Relaxed structures from a DFT study of interstitial F in amorphous In-Ga oxide (In:Ga = 1:5)

They can include metastable forms and reference structures, such as a clean host or a free molecule. Learned potentials proposed many of the starting structures, and made any amorphous part.

A periodic cell (FGa60In12O108, charge -1), relaxed in r2SCAN:
181
Lattice="12.9607 0 0 0 12.9607 0 0 0 12.9607" pbc="T T T"
O 5.028 11.78 0.103
Ga 5.464 0.838 0.329
O 12.858 2.261 0.252
O 3.287 4.927 0.27
Ga 11.963 3.901 0.423
O 10.711 9.886 0.561
Ga 4.536 6.228 0.776
Ga 3.111 12.084 0.877
O 5.169 2.781 1.021
O 0.581 4.947 0.976
O 10.861 6.821 1.011
O 7.975 10.804 0.956
Ga 8.658 12.655 1.018
O 7.915 7.246 1.116
O 3.526 7.671 1.136
O 2.843 10.248 1.155
Ga 11.65 11.739 1.192
Ga 9.385 2.916 1.272
O 7.876 3.942 1.329
O 1.077 7.869 1.334
O 5.726 9.283 1.304
O 2.363 2.652 1.545
In 12.182 8.603 1.456
Ga 6.224 11.123 1.546
O 1.637 12.905 1.721
O 6.883 0.024 1.786
O 4.262 0.424 1.771
Ga 0.645 1.536 1.784
O 5.844 5.563 1.887
O 9.027 1.326 2.01
O 10.761 4.057 1.993
O 12.791 10.581 2.088
Ga 4.131 9.44 2.221
O 10.046 11.815 2.235
Ga 6.177 3.791 2.26
Ga 1.595 4.178 2.274
In 9.374 9.797 2.33
O 12.229 0.3 2.411
Ga 3.768 2.041 2.54
Ga 10.374 5.862 2.478
Ga 2.082 7.338 2.787
Ga 7.372 7.203 2.883
O 5.106 10.982 3.044
Ga 0.916 11.749 2.981
O 0.4 2.98 3.092
O 2.589 5.516 3.057
O 10.942 8.532 3.181
Ga 7.483 0.974 3.322
O 7.801 9.027 3.379
O 8.848 6.137 3.542
F 2.649 11.319 3.519
O 4.513 3.5 3.564
O 3.392 8.445 3.562
O 6.938 2.757 3.656
O 11.682 5.789 3.763
In 10.786 0.069 3.9
O 3.327 1.092 4.114
O 0.806 7.526 4.137
Ga 4.429 12.392 4.095
O 6.056 7.16 4.162
In 11.824 3.684 4.285
O 8.848 0.601 4.472
Ga 3.692 4.986 4.508
Ga 11.822 7.53 4.529
O 6.145 0.251 4.617
O 0.416 11.813 4.746
O 9.87 3.84 5.018
Ga 7.091 9.41 5.055
O 11.379 1.615 5.224
O 10.697 11.361 5.223
Ga 5.993 3.061 5.25
Ga 9.468 5.592 5.285
Ga 4.027 8.263 5.277
Ga 3.1 2.128 5.625
O 2.537 3.905 5.583
O 5.405 4.841 5.605
O 3.478 6.496 5.636
O 5.362 9.438 5.72
Ga 12.291 10.609 5.726
O 7.817 10.956 5.69
O 3.829 11.9 5.745
Ga 6.642 6.557 5.771
Ga 1.286 7.891 5.906
O 12.473 8.78 5.875
In 9.218 1.974 5.992
O 10.654 6.84 5.952
O 7.873 8.011 6.004
O 12.766 3.758 6.209
Ga 6.944 12.538 6.174
O 2.643 9.019 6.31
In 1.872 12.162 6.305
O 4.788 2.203 6.412
O 8.001 5.486 6.448
O 7.358 2.782 6.552
Ga 9.465 11.471 6.639
O 2.007 1.242 6.747
O 0.629 6.411 6.815
Ga 12.037 2.217 6.885
O 8.523 0.107 7.025
Ga 1.317 4.657 6.963
Ga 4.438 5.583 7.202
O 5.598 7.004 7.25
O 0.281 11.071 7.228
In 4.389 10.598 7.297
O 9.774 9.697 7.35
Ga 8.693 8.272 7.589
O 10.374 2.46 7.66
Ga 7.483 4.225 7.694
O 5.873 12.135 7.654
In 11.732 7.037 7.759
O 12.83 1.029 8.001
O 10.819 11.79 8.05
O 2.919 5.147 8.075
Ga 5.015 2.566 8.231
O 2.676 11.423 8.202
O 5.695 4.324 8.301
Ga 1.576 1.74 8.528
O 0.986 3.598 8.599
O 9.665 7.078 8.622
Ga 1.243 10.368 8.647
O 12.137 8.844 8.836
O 7.438 9.013 8.762
Ga 10.849 10.111 8.809
Ga 5.921 7.872 8.885
O 4.677 9.291 8.882
O 3.36 2.427 8.979
O 8.769 4.284 9.026
Ga 12.107 12.67 8.998
O 1.772 8.73 9.3
O 6.141 1.649 9.374
Ga 9.973 2.817 9.402
Ga 6.149 12.741 9.359
O 12.493 6.12 9.483
Ga 2.747 4.12 9.63
O 6.964 6.445 9.713
Ga 8.735 6.008 9.795
O 4.477 6.891 9.805
O 0.15 11.333 9.9
Ga 3.439 8.407 9.988
O 7.713 11.943 10.026
O 1.544 0.855 10.117
Ga 12.751 4.416 10.149
O 10.905 0.396 10.201
O 11.58 3.02 10.219
O 8.714 1.796 10.284
Ga 7.856 10.025 10.281
O 4.601 12.277 10.318
O 9.886 10.449 10.37
In 0.226 7.96 10.535
Ga 5.554 5.505 10.603
Ga 9.141 12.938 10.681
O 4.207 4.221 10.841
Ga 3.119 0.432 10.857
Ga 7.062 2.379 10.929
O 1.485 4.346 11.007
O 6.229 9.847 11.214
O 6.779 4.138 11.374
O 11.34 7.978 11.535
Ga 4.689 10.802 11.489
O 9.176 5.818 11.573
O 8.489 8.709 11.559
O 3.533 9.352 11.576
O 1.803 7.159 11.739
Ga 0.717 11.376 11.701
O 12.072 5.098 11.93
Ga 10.169 9.355 11.85
In 11.47 1.295 11.969
O 2.439 12.065 12.04
O 3.965 1.547 12.08
O 0.685 9.584 12.112
O 6.864 1.084 12.174
Ga 10.803 6.367 12.191
O 5.778 6.532 12.301
Ga 3.995 3.335 12.527
Ga 1.598 5.497 12.47
O 9.636 12.889 12.462
O 12.378 12.348 12.584
O 10.348 2.933 12.693
In 6.798 8.494 12.736
In 7.565 5.437 12.932
Ga 2.233 8.748 12.944

A periodic cell (FGa60In12O108, charge -1), relaxed in HSE06:
181
Lattice="12.9607 0 0 0 12.9607 0 0 0 12.9607" pbc="T T T"
In 7.537 5.47 0
O 5.018 11.802 0.086
O 3.301 4.917 0.232
Ga 5.439 0.864 0.27
O 12.866 2.23 0.255
Ga 11.966 3.868 0.401
O 10.682 9.867 0.579
Ga 4.521 6.245 0.758
O 0.582 4.929 0.938
Ga 3.079 12.118 0.884
O 5.174 2.802 0.972
O 10.857 6.826 1.011
O 7.931 10.803 0.994
Ga 8.632 12.644 1.036
O 7.887 7.274 1.146
O 3.484 7.671 1.07
O 2.813 10.28 1.137
Ga 11.632 11.781 1.233
Ga 9.371 2.931 1.252
O 7.872 3.968 1.333
O 1.057 7.918 1.357
O 5.667 9.337 1.357
In 12.151 8.6 1.467
O 2.303 2.609 1.58
Ga 6.172 11.171 1.553
O 4.218 0.485 1.66
O 6.86 0.028 1.818
Ga 0.613 1.495 1.826
O 5.823 5.561 1.846
O 10.751 4.069 1.947
O 1.642 12.842 1.914
O 8.968 1.347 1.973
O 12.714 10.58 2.122
Ga 6.152 3.799 2.244
O 12.091 0.392 2.317
Ga 1.555 4.156 2.259
Ga 4.057 9.505 2.265
In 9.373 9.813 2.341
O 10.014 11.816 2.258
Ga 3.764 2.06 2.5
Ga 10.4 5.853 2.473
Ga 2.078 7.32 2.768
Ga 7.427 7.226 2.924
O 2.547 5.494 3.033
O 4.965 11.103 3.006
Ga 0.987 11.538 3.033
O 0.357 2.981 3.092
O 10.933 8.518 3.19
Ga 7.528 1 3.312
O 7.831 9.043 3.421
O 4.493 3.527 3.488
O 3.5 8.3 3.51
O 6.9 2.749 3.647
O 8.888 6.143 3.551
F 2.444 10.706 3.676
O 11.695 5.779 3.764
In 10.835 0.062 3.927
O 3.427 1.095 4.101
O 0.823 7.518 4.135
O 6.114 7.134 4.18
Ga 4.541 12.468 4.183
In 11.838 3.688 4.31
O 8.901 0.642 4.455
Ga 3.689 4.969 4.46
Ga 11.838 7.525 4.525
O 6.226 0.239 4.666
O 0.371 11.886 4.733
O 9.895 3.842 5.021
Ga 7.128 9.398 5.102
O 11.4 1.615 5.246
O 10.706 11.36 5.236
Ga 6.048 3.061 5.276
Ga 9.5 5.593 5.287
Ga 4.061 8.222 5.253
Ga 3.135 2.129 5.614
O 2.559 3.892 5.566
O 5.431 4.815 5.575
O 3.52 6.454 5.602
O 5.372 9.441 5.682
Ga 12.304 10.616 5.715
O 7.844 10.942 5.739
O 3.779 11.88 5.706
Ga 6.672 6.54 5.788
O 12.496 8.795 5.842
Ga 1.295 7.898 5.895
In 9.257 1.973 5.994
O 10.693 6.827 5.96
O 7.886 8.003 6.055
O 12.785 3.76 6.211
Ga 6.995 12.525 6.226
O 2.693 8.963 6.298
In 1.847 12.185 6.304
O 4.821 2.189 6.399
O 8.03 5.469 6.441
O 7.405 2.774 6.557
O 2.026 1.249 6.723
Ga 9.502 11.462 6.664
O 0.641 6.421 6.81
Ga 12.052 2.23 6.9
Ga 1.335 4.669 6.948
O 8.575 0.104 7.028
Ga 4.454 5.552 7.15
O 5.597 6.989 7.238
O 0.31 11.05 7.203
In 4.374 10.586 7.252
O 9.784 9.697 7.385
Ga 8.706 8.277 7.636
O 10.387 2.468 7.665
Ga 7.507 4.223 7.695
O 5.864 12.133 7.653
In 11.745 7.029 7.767
O 12.848 1.024 7.991
O 2.936 5.162 8.044
O 10.859 11.778 8.066
Ga 5.028 2.564 8.221
O 5.712 4.307 8.248
O 2.683 11.421 8.165
Ga 1.594 1.756 8.505
O 1.005 3.605 8.575
O 9.67 7.058 8.636
Ga 1.25 10.392 8.65
O 12.137 8.833 8.837
O 7.443 8.998 8.801
O 4.69 9.308 8.842
Ga 10.863 10.109 8.836
O 3.368 2.457 8.944
Ga 5.915 7.87 8.867
O 8.771 4.282 9.041
Ga 12.102 12.704 9.025
O 1.769 8.756 9.302
O 6.136 1.64 9.372
Ga 9.982 2.821 9.408
Ga 6.129 12.731 9.367
O 12.503 6.124 9.479
Ga 2.745 4.141 9.593
O 6.959 6.423 9.679
Ga 8.729 6.002 9.812
O 4.488 6.946 9.823
O 0.158 11.357 9.897
Ga 3.448 8.46 9.962
O 7.702 11.943 10.037
O 1.567 0.855 10.073
O 10.89 0.4 10.23
O 11.592 3.025 10.194
Ga 12.746 4.425 10.151
O 8.706 1.812 10.278
Ga 7.848 10.021 10.312
O 4.581 12.274 10.323
O 9.878 10.415 10.378
In 0.222 7.963 10.531
Ga 5.557 5.56 10.619
Ga 9.107 0.005 10.704
O 4.213 4.274 10.787
Ga 3.111 0.444 10.859
Ga 7.056 2.397 10.922
O 1.488 4.364 10.974
O 6.218 9.847 11.241
O 6.743 4.144 11.404
O 11.33 7.969 11.53
Ga 4.692 10.809 11.499
O 9.148 5.838 11.596
O 8.462 8.736 11.615
O 3.498 9.401 11.55
O 1.76 7.158 11.748
Ga 0.703 11.374 11.706
O 12.034 5.075 11.92
Ga 10.159 9.339 11.867
In 11.458 1.251 12.017
O 3.993 1.598 12.005
O 0.682 9.588 12.093
O 2.38 12.147 12.082
O 6.863 1.09 12.153
Ga 10.795 6.362 12.198
O 5.788 6.574 12.304
Ga 4.068 3.377 12.453
Ga 1.617 5.484 12.452
O 9.606 12.87 12.474
O 12.361 12.321 12.601
O 10.35 2.892 12.688
In 6.784 8.556 12.812
Ga 2.216 8.743 12.931
